Relaxed point defects in Cd4ZnTe5 (R3m)

Each is one defect in a periodic cell, named by the atoms that it adds and removes. Nearby atoms may have rearranged, and its site needn't be the most stable one. Unless it was free, the lattice is the bulk crystal's, which may come from another functional.

K in place of one Cd atom (Cd27KTe35Zn7, charge -1), loosely relaxed in r2SCAN+rVV10:
70
Lattice="-9.0854 -7.8682 0 2.2714 -11.8023 0 0 -2.6227 18.6466" pbc="T T T"
Cd -4.616 -15.756 0.136
Cd -2.235 -11.86 0.136
Cd -6.816 -11.694 0.102
Cd -4.582 -7.961 0.1
Cd 0.099 -7.853 0.139
Cd -2.335 -3.892 0.133
Te -4.578 -13.105 1.03
Te -2.23 -9.183 1.01
Te -6.935 -9.09 1.009
Te -4.574 -5.301 1.019
Te -0.008 -5.207 1.018
Te -6.808 -17.124 1.105
Te 0.003 -13.134 1.15
Cd -4.559 -13.097 3.833
Cd -6.824 -9.166 3.772
Cd -2.267 -9.176 3.815
Cd -4.566 -5.261 3.82
Cd 0.012 -5.213 3.818
Cd -6.823 -17.007 3.866
Cd -0.06 -13.162 3.909
Te -4.56 -18.365 4.843
Te -4.556 -10.469 4.808
Te -0.004 -10.506 4.823
Te -2.259 -6.544 4.796
Te 0.009 -2.608 4.845
Te -2.334 -14.464 4.879
Te -6.82 -14.397 4.873
Zn -4.577 -10.478 7.434
Zn -0.012 -10.497 7.437
Zn -2.263 -6.527 7.426
Zn -4.553 -18.352 7.463
Zn -6.815 -14.406 7.501
Zn -2.312 -14.424 7.504
Zn 0 -2.614 7.469
Te -4.512 -7.848 8.148
Te -6.819 -19.67 8.226
Te -2.309 -11.785 8.169
Te -0.001 -7.888 8.159
Te -2.279 -3.926 8.219
Te -4.558 -15.752 8.269
Te -6.814 -11.792 8.252
Cd -4.406 -7.774 10.942
Cd -2.407 -11.748 10.965
Cd 0.02 -8.008 10.956
Cd -6.792 -19.724 11.058
Cd -4.544 -15.751 11.092
Cd -6.853 -11.771 11.087
Cd -2.235 -3.907 11.052
Te -0.123 -13.036 11.885
Te -6.648 -9.092 11.899
Te -0.003 -5.404 11.892
Te -6.798 -17.102 12.076
Te -2.233 -17.017 12.079
Te -4.583 -13.123 12.077
Te -2.258 -9.183 12.085
Te 0.045 -2.617 14.62
Cd -0.102 -13.046 14.728
Cd 0.029 -5.385 14.747
Cd -6.65 -9.091 14.764
Cd -6.784 -17.071 14.895
Cd -2.233 -17.045 14.901
Cd -4.523 -13.119 14.898
Cd -2.222 -9.176 14.921
Te -4.506 -18.358 15.928
Te -6.795 -14.44 15.899
Te -2.235 -14.428 15.921
Te -4.505 -10.497 15.9
Te 0.044 -10.515 15.926
Te -2.232 -6.547 15.927
K 2.068 -14.406 17.763

K in place of one Cd atom (Cd27KTe35Zn7, charge +1), loosely relaxed in r2SCAN+rVV10:
70
Lattice="-9.0854 -7.8682 0 2.2714 -11.8023 0 0 -2.6227 18.6466" pbc="T T T"
Cd -6.799 -19.646 0.02
Cd -4.518 -15.741 0.043
Cd -4.537 -7.861 0.024
Cd -0.046 -7.904 0.04
Cd -2.266 -3.901 0.007
Cd -2.269 -11.807 0.096
Cd -6.815 -11.723 0.057
Te -6.814 -17.03 1.014
Te -4.567 -13.111 1.011
Te 0.035 -13.1 1.03
Te 0.004 -5.251 0.956
Te -4.515 -5.237 1.012
Te -2.295 -9.185 1.074
Te -6.809 -9.13 1.078
Cd -0.031 -5.22 3.743
Cd -6.818 -16.977 3.816
Cd -4.551 -13.071 3.809
Cd -0.032 -13.037 3.822
Cd -4.573 -5.19 3.804
Cd -6.745 -9.114 3.886
Cd -2.259 -9.113 3.873
Te -6.832 -14.358 4.796
Te -2.261 -14.359 4.788
Te -4.516 -10.467 4.843
Te -2.308 -6.476 4.812
Te 0.007 -2.576 4.772
Te -4.559 -18.289 4.859
Te 0.022 -10.432 4.862
Zn -0.013 -3.536 7.137
Zn -4.338 -17.934 7.446
Zn -6.771 -14.372 7.418
Zn -2.159 -14.081 7.387
Zn -0.206 -10.05 7.445
Zn -2.468 -6.42 7.442
Zn -4.568 -10.37 7.45
Te -4.358 -15.387 8.14
Te -0.134 -7.514 8.136
Te -6.765 -11.821 8.307
Te -2.26 -11.571 8.292
Te -4.618 -7.773 8.27
Te -2.364 -3.861 8.294
Te -6.808 -18.546 8.384
K 0.011 -1.758 9.816
Cd -4.621 -15.883 10.903
Cd 0.09 -7.944 10.916
Te -6.819 -17.657 11.051
Cd -2.274 -11.94 11.141
Cd -4.479 -7.999 11.123
Cd -6.713 -11.795 11.28
Cd -2.385 -3.951 11.269
Te -2.155 -9.26 12.023
Te 0.015 -5.337 11.994
Te -2.368 -17.152 12.05
Te -4.547 -13.328 12.067
Te 0.052 -13.105 12.106
Te -6.817 -9.143 12.081
Cd -2.296 -17.047 14.848
Cd -6.786 -9.328 14.833
Cd -2.286 -9.167 14.817
Cd -0.058 -5.288 14.801
Cd -0.006 -13.255 14.857
Cd -4.479 -13.167 14.869
Cd -6.829 -17.106 15.59
Te -2.299 -6.578 15.845
Te -4.485 -18.488 15.867
Te -2.269 -14.488 15.939
Te -6.825 -14.384 15.866
Te -4.49 -10.552 15.868
Te -0.091 -10.607 15.866
Te 0.018 -2.697 15.87

K in place of one Cd atom (Cd27KTe35Zn7, atomic moments summing to 0.7 μB), loosely relaxed in r2SCAN+rVV10:
70
Lattice="-9.0854 -7.8682 0 2.2714 -11.8023 0 0 -2.6227 18.6466" pbc="T T T"
Cd -4.594 -15.759 0.116
Cd -2.24 -11.847 0.121
Cd -6.803 -11.682 0.094
Cd -4.592 -7.956 0.093
Cd 0.088 -7.853 0.126
Cd -2.306 -3.908 0.105
Te -4.577 -13.108 1.029
Te -2.241 -9.175 1.011
Te -6.958 -9.071 1.007
Te -4.562 -5.289 1.022
Te 0.009 -5.205 1.027
Te -6.806 -17.102 1.105
Te -0.029 -13.15 1.16
Cd -4.559 -13.1 3.837
Cd -6.823 -9.167 3.773
Cd -2.272 -9.178 3.819
Cd -4.565 -5.261 3.827
Cd 0.008 -5.218 3.83
Cd -6.822 -17.011 3.874
Cd -0.054 -13.161 3.925
Te -4.559 -18.366 4.843
Te -4.56 -10.472 4.806
Te -0.008 -10.504 4.818
Te -2.266 -6.548 4.804
Te 0.011 -2.612 4.846
Te -2.335 -14.464 4.875
Te -6.821 -14.4 4.87
Zn -4.575 -10.48 7.436
Zn -0.011 -10.498 7.437
Zn -2.26 -6.532 7.438
Zn -4.551 -18.351 7.468
Zn -6.812 -14.41 7.503
Zn -2.308 -14.421 7.505
Zn 0.002 -2.616 7.473
Te -6.819 -19.67 8.217
Te -6.812 -11.794 8.238
Te -2.306 -11.785 8.167
Te -4.518 -7.853 8.158
Te 0 -7.892 8.155
Te -2.28 -3.928 8.209
Te -4.554 -15.751 8.261
Cd 0.018 -8.022 10.948
Cd -6.795 -19.708 11.039
Cd -2.413 -11.758 10.96
Cd -4.409 -7.786 10.951
Cd -2.241 -3.917 11.035
Cd -4.545 -15.75 11.081
Cd -6.845 -11.781 11.063
Te -0.114 -13.042 11.868
Te -6.673 -9.104 11.909
Te -0.002 -5.406 11.861
Te -6.798 -17.097 12.074
Te -2.241 -17.023 12.072
Te -4.584 -13.127 12.076
Te -2.261 -9.194 12.082
Te 0.054 -2.609 14.621
Cd -0.112 -13.031 14.7
Cd 0.039 -5.402 14.697
Cd -6.632 -9.075 14.77
Cd -6.796 -17.06 14.885
Cd -2.237 -17.043 14.886
Cd -4.519 -13.116 14.888
Cd -2.222 -9.17 14.909
Te -4.514 -18.345 15.922
Te -6.796 -14.427 15.897
Te -2.23 -14.426 15.914
Te -4.504 -10.494 15.9
Te 0.037 -10.513 15.922
Te -2.228 -6.533 15.91
K 2.019 -14.4 17.751
